Relaxed crystal structures

HfCuGe (I4/mmm), relaxed in PBEsol:
{"group": "I4/mmm", "cell": {"a": 3.744, "c": 13.356}, "sites": [["Hf", "4e", 0, 0, 0.1696], ["Cu", "4c", 0, 0.5, 0], ["Ge", "4e", 0, 0, 0.3733]]}
